Relaxed crystal structures

NbMoO4 (P21), relaxed in r2SCAN+rVV10:
{"group": "P2_1", "cell": {"a": 5.777, "b": 4.857, "c": 5.664, "beta": 121.13}, "sites": [["Mo", "2a", 0.2393, 0.9921, 0.7676], ["Nb", "2a", 0.7733, 0.0213, 0.7311], ["O", "2a", 0.1197, 0.2245, 0.9776], ["O", "2a", 0.8923, 0.7785, 0.5257], ["O", "2a", 0.3941, 0.7042, 0.0476], ["O", "2a", 0.5992, 0.3037, 0.4483]]}

NbMo2O6 (P42/mnm), relaxed in r2SCAN+rVV10:
{"group": "P4_2/mnm", "cell": {"a": 4.876, "c": 8.651}, "sites": [["Nb", "2a", 0, 0, 0], ["Mo", "4e", 0, 0, 0.3487], ["O", "4f", 0.2821, 0.2821, 0], ["O", "8j", 0.2983, 0.2983, 0.3338]]}

NbMo3O8 (P1), relaxed in r2SCAN+rVV10:
{"group": "P1", "cell": {"a": 5.649, "b": 4.875, "c": 5.644, "alpha": 89.9, "beta": 120.92, "gamma": 90.25}, "sites": [["Nb", "1a", 0.768, 0.015, 0.982], ["Mo", "1a", 0.2488, 0.9874, 0.0308], ["Mo", "1a", 0.7814, 0.4906, 0.4952], ["Mo", "1a", 0.2288, 0.5084, 0.5206], ["O", "1a", 0.1196, 0.213, 0.2432], ["O", "1a", 0.8986, 0.7775, 0.7829], ["O", "1a", 0.8902, 0.7164, 0.2777], ["O", "1a", 0.1205, 0.278, 0.7448], ["O", "1a", 0.4005, 0.695, 0.3101], ["O", "1a", 0.6073, 0.3075, 0.7071], ["O", "1a", 0.6189, 0.1961, 0.2199], ["O", "1a", 0.3946, 0.7955, 0.8064]]}

Mo6O17 (P-3m1), relaxed in r2SCAN+rVV10:
{"group": "P-3m1", "cell": {"a": 5.476, "c": 12.698}, "sites": [["Mo", "2c", 0, 0, 0.2416], ["Mo", "2d", "1/3", "2/3", 0.0792], ["Mo", "2d", "1/3", "2/3", 0.6022], ["O", "2d", "1/3", "2/3", 0.4675], ["O", "3e", 0.5, 0, 0], ["O", "6i", 0.1591, 0.8409, 0.6536], ["O", "6i", 0.1648, 0.8352, 0.1698]]}

Mo4O11 (R-3m), relaxed in r2SCAN+rVV10:
{"group": "R-3m", "cell": {"a": 5.553, "c": 24.868}, "sites": [["Mo", "6c", 0, 0, 0.3721], ["Mo", "6c", 0, 0, 0.1154], ["O", "6c", 0, 0, 0.1842], ["O", "9e", 0.5, 0, 0], ["O", "18h", 0.172, 0.828, 0.0886]]}

NbMo3O11 (R3m), relaxed in r2SCAN:
{"group": "R3m", "cell": {"a": 5.606, "c": 25.595}, "sites": [["Mo", "3a", 0, 0, 0.3696], ["Nb", "3a", 0, 0, 0.6258], ["Mo", "3a", 0, 0, 0.11], ["Mo", "3a", 0, 0, 0.8838], ["O", "3a", 0, 0, 0.1765], ["O", "3a", 0, 0, 0.8172], ["O", "9b", 0.4972, 0.5028, -0.0016], ["O", "9b", 0.1721, 0.8279, 0.0849], ["O", "9b", 0.8287, 0.1713, 0.9089]]}

NbMo3O11 (P21/m), relaxed in r2SCAN+rVV10:
{"group": "P2_1/m", "cell": {"a": 9.708, "b": 5.599, "c": 8.906, "beta": 111.13}, "sites": [["Mo", "2e", 0.1206, 0.25, 0.1139], ["Nb", "2e", 0.623, 0.75, 0.1217], ["Mo", "2e", 0.8698, 0.25, 0.3488], ["Mo", "2e", 0.3615, 0.75, 0.344], ["O", "2a", 0, 0, 0], ["O", "2b", 0.5, 0, 0], ["O", "2e", 0.2446, 0.25, -0.0022], ["O", "2e", 0.9406, 0.25, 0.5541], ["O", "2e", 0.4228, 0.75, 0.5492], ["O", "2e", 0.0142, 0.25, 0.2685], ["O", "4f", 0.7589, 0.5081, 0.2744], ["O", "2e", 0.5141, 0.75, 0.2763], ["O", "4f", 0.2502, 0.4936, 0.264]]}

NbMo3O11 (P21/m), relaxed in r2SCAN+U+rVV10:
{"group": "P2_1/m", "cell": {"a": 9.743, "b": 5.599, "c": 8.92, "beta": 111.2}, "sites": [["Mo", "2e", 0.1197, 0.25, 0.1164], ["Nb", "2e", 0.6248, 0.75, 0.1183], ["Mo", "2e", 0.8683, 0.25, 0.3492], ["Mo", "2e", 0.3631, 0.75, 0.3427], ["O", "2a", 0, 0, 0], ["O", "2b", 0.5, 0, 0], ["O", "2e", 0.2465, 0.25, -0.0019], ["O", "2e", 0.9391, 0.25, 0.5544], ["O", "2e", 0.4267, 0.75, 0.5477], ["O", "2e", 0.0124, 0.25, 0.2695], ["O", "4f", 0.7575, 0.5079, 0.2751], ["O", "2e", 0.5137, 0.75, 0.2749], ["O", "4f", 0.2517, 0.4921, 0.2649]]}

NbMo3O11 (P21/c), relaxed in r2SCAN+rVV10:
{"group": "P2_1/c", "cell": {"a": 6.626, "b": 5.395, "c": 24.776, "beta": 94.18}, "sites": [["Mo", "4e", 0.0127, 0.2114, 0.3336], ["Mo", "4e", 0.3189, 0.6994, 0.0438], ["Mo", "4e", 0.3479, 0.2137, 0.2146], ["Nb", "4e", 0.3231, 0.7232, 0.4032], ["O", "4e", 0.1382, 0.7203, 0.091], ["O", "4e", 0.1353, 0.0654, 0.683], ["O", "4e", 0.145, 0.5074, 0.3708], ["O", "4e", 0.1707, 0.217, 0.2796], ["O", "4e", 0.1832, 0.572, 0.6924], ["O", "4e", 0.2015, 0.741, 0.4772], ["O", "4e", 0.2095, 0.0197, 0.3807], ["O", "4e", 0.4276, 0.0999, 0.5488], ["O", "4e", 0.4794, 0.0064, 0.7458], ["O", "4e", 0.4853, 0.213, 0.1535], ["O", "4e", 0.5095, 0.5838, 0.5605]]}

NbMo3O11 (Cm), relaxed in r2SCAN+rVV10:
{"group": "Cm", "cell": {"a": 28.012, "b": 3.739, "c": 3.942, "beta": 89.16}, "sites": [["Nb", "2a", 0.7972, 0, 0.05], ["Mo", "2a", 0.9321, 0, 0.0782], ["Mo", "2a", 0.064, 0, 0.9275], ["Mo", "2a", 0.1991, 0, 0.9195], ["O", "2a", -0.0016, 0, -0.003], ["O", "2a", 0.8619, 0, 0.0064], ["O", "2a", 0.1368, 0, -0.0159], ["O", "2a", 0.7131, 0, -0.0136], ["O", "2a", 0.274, 0, -0.0062], ["O", "2a", 0.4296, 0, 0.0088], ["O", "2a", 0.5669, 0, 0.0015], ["O", "2a", 0.7911, 0, 0.5068], ["O", "2a", 0.9316, 0, 0.5113], ["O", "2a", 0.0675, 0, 0.4931], ["O", "2a", 0.2013, 0, 0.4804]]}

NbMo2O8 (Cm), relaxed in r2SCAN+rVV10:
{"group": "Cm", "cell": {"a": 20.421, "b": 3.752, "c": 3.92, "beta": 89.12}, "sites": [["Nb", "2a", 0.8159, 0, 0.05], ["Mo", "2a", 0.0012, 0, 0.061], ["Mo", "2a", 0.1828, 0, 0.9226], ["O", "2a", 0.9045, 0, 0.0109], ["O", "2a", 0.0955, 0, 0.992], ["O", "2a", 0.6984, 0, 1.0016], ["O", "2a", 0.2847, 0, 0.9937], ["O", "2a", 0.5001, 0, -0.0067], ["O", "2a", 0.8068, 0, 0.5108], ["O", "2a", 0.0015, 0, 0.5006], ["O", "2a", 0.1843, 0, 0.4831]]}

NbMo2O8 (P21/m), relaxed in r2SCAN+rVV10:
{"group": "P2_1/m", "cell": {"a": 3.987, "b": 16.35, "c": 8.784, "beta": 89.68}, "sites": [["Nb", "2e", 0.9293, 0.25, 0.199], ["Nb", "2e", 0.0694, 0.25, 0.561], ["Mo", "4f", 0.0767, 0.0577, 0.3144], ["Mo", "4f", 0.084, 0.13, 0.9058], ["O", "4f", -0.0105, 0.1699, 0.3889], ["O", "4f", -0.0075, 0.1287, 0.1272], ["O", "2e", 0.0068, 0.25, 0.9687], ["O", "2c", 0, 0, 0.5], ["O", "4f", -0.0141, 0.9725, 0.1713], ["O", "4f", 0.0043, 0.1671, 0.7134], ["O", "2e", 0.4839, 0.25, 0.2028], ["O", "2e", 0.5146, 0.25, 0.5587], ["O", "4f", 0.5037, 0.0562, 0.3167], ["O", "4f", 0.5123, 0.1292, 0.9175]]}

NbMo2O8 (P21/m), relaxed in r2SCAN+rVV10:
{"group": "P2_1/m", "cell": {"a": 3.893, "b": 16.638, "c": 8.748, "beta": 90.08}, "sites": [["Mo", "2e", 0.9636, 0.25, 0.179], ["Mo", "2e", 0.9235, 0.25, 0.546], ["Nb", "4f", 0.0435, 0.0589, 0.3122], ["Mo", "4f", 0.0688, 0.131, 0.8882], ["O", "4f", -0.0049, 0.1765, 0.3687], ["O", "4f", 1.002, 0.1343, 0.1085], ["O", "2e", 0.0042, 0.25, 0.9527], ["O", "2c", 0, 0, 0.5], ["O", "4f", 0.9974, 0.9756, 0.1567], ["O", "4f", 0.0024, 0.1682, 0.6927], ["O", "2e", 0.5004, 0.25, 0.1816], ["O", "2e", 0.4795, 0.25, 0.5448], ["O", "4f", 0.507, 0.0631, 0.3085], ["O", "4f", 0.5136, 0.1336, 0.8926]]}
